Relaxed surfaces of YCu2Al5 (Immm)

Miller indices refer to the conventional cell with roughly a = 4.0 Å, b = 7.2 Å, c = 9.6 Å. A slab's termination, or an adsorbate's site, needn't be the most stable one. Unless it was free, the lattice is the bulk crystal's, which may come from another functional.

A (103) slab with OH added as an adsorbate (20 Al, 8 Cu, 1 H, 1 O and 4 Y atoms), relaxed in RPBE with the first 16 atoms held:
34
Lattice="7.2978 0 0 -3.6489 7.6603 0 0 0 23.9723" pbc="T T F"
Cu 3.649 1.604 6.541
Al 2.311 3.713 6.823
Al 4.987 3.713 6.823
Al 3.649 6.172 6.801
Al 1.394 0.858 7.076
Al 5.904 0.858 7.076
Y 0 6.126 7.169
Cu 0 3.075 7.437
Cu 3.649 4.666 8.925
Al 0 1.595 9.424
Al -2.286 6.799 9.371
Al 2.286 6.799 9.371
Y 3.649 1.605 9.526
Al -1.37 4.034 9.539
Al 1.37 4.034 9.539
Cu 0 6.185 10.093
Cu -0.009 0.115 11.387
Al 1.398 2.227 11.945
Y 3.531 4.713 11.907
Al 5.932 2.261 11.989
Al 0.04 4.704 12.004
Al -1.398 7.108 12.074
Al 1.351 7.172 12.119
Cu 3.684 1.609 12.658
Cu 0.053 3.244 13.923
Al -1.462 5.29 14.342
Y -0.025 0.165 14.401
Al 1.349 5.446 14.396
Al -0.322 7.65 14.578
Al 2.3 2.537 14.704
Al 5.044 2.586 14.773
Cu 3.592 4.639 14.979
O 5.877 1.347 15.919
H 5.322 0.878 16.565

A (103) slab with OH added as an adsorbate (20 Al, 8 Cu, 1 H, 1 O and 4 Y atoms), relaxed in RPBE with the first 16 atoms held:
34
Lattice="7.2978 0 0 -3.6489 7.6603 0 0 0 23.9723" pbc="T T F"
Cu 3.649 1.604 6.541
Al 2.311 3.713 6.823
Al 4.987 3.713 6.823
Al 3.649 6.172 6.801
Al 1.394 0.858 7.076
Al 5.904 0.858 7.076
Y 0 6.126 7.169
Cu 0 3.075 7.437
Cu 3.649 4.666 8.925
Al 0 1.595 9.424
Al -2.286 6.799 9.371
Al 2.286 6.799 9.371
Y 3.649 1.605 9.526
Al -1.37 4.034 9.539
Al 1.37 4.034 9.539
Cu 0 6.185 10.093
Cu 0.008 0.114 11.38
Al 1.379 2.252 11.949
Al 5.913 2.253 11.92
Y 3.688 4.721 11.894
Al -0.001 4.7 12.018
Al 1.376 7.145 12.068
Al -1.364 7.155 12.128
Cu 3.643 1.607 12.642
Cu 0.009 3.223 13.953
Y -0.047 0.157 14.309
Al -1.385 5.384 14.346
Al 1.391 5.407 14.434
Al 2.313 2.668 14.623
Al 3.733 0.087 14.666
Al 5.032 2.603 14.666
Cu 3.669 4.707 14.998
O 2.129 0.968 15.647
H 2.174 1.029 16.619

A (103) slab (20 Al, 8 Cu and 4 Y atoms), relaxed in RPBE with the first 16 atoms held:
32
Lattice="7.2978 0 0 -3.6489 7.6603 0 0 0 23.9723" pbc="T T F"
Cu 3.649 1.604 6.541
Al 2.311 3.713 6.823
Al 4.987 3.713 6.823
Al 3.649 6.172 6.801
Al 1.394 0.858 7.076
Al 5.904 0.858 7.076
Y 0 6.126 7.169
Cu 0 3.075 7.437
Cu 3.649 4.666 8.925
Al 0 1.595 9.424
Al -2.286 6.799 9.371
Al 2.286 6.799 9.371
Y 3.649 1.605 9.526
Al -1.37 4.034 9.539
Al 1.37 4.034 9.539
Cu 0 6.185 10.093
Cu 0.001 0.116 11.379
Al 1.37 2.262 11.942
Al 5.928 2.272 11.924
Y 3.633 4.7 11.94
Al 0.019 4.704 12.048
Al -1.364 7.154 12.098
Al 1.363 7.165 12.105
Cu 3.649 1.633 12.547
Cu 0.002 3.229 14.036
Y 0.001 0.176 14.303
Al -1.392 5.444 14.387
Al 1.393 5.455 14.406
Al 4.987 2.603 14.631
Al 3.637 0.129 14.665
Al 2.312 2.589 14.663
Cu 3.648 4.708 14.93
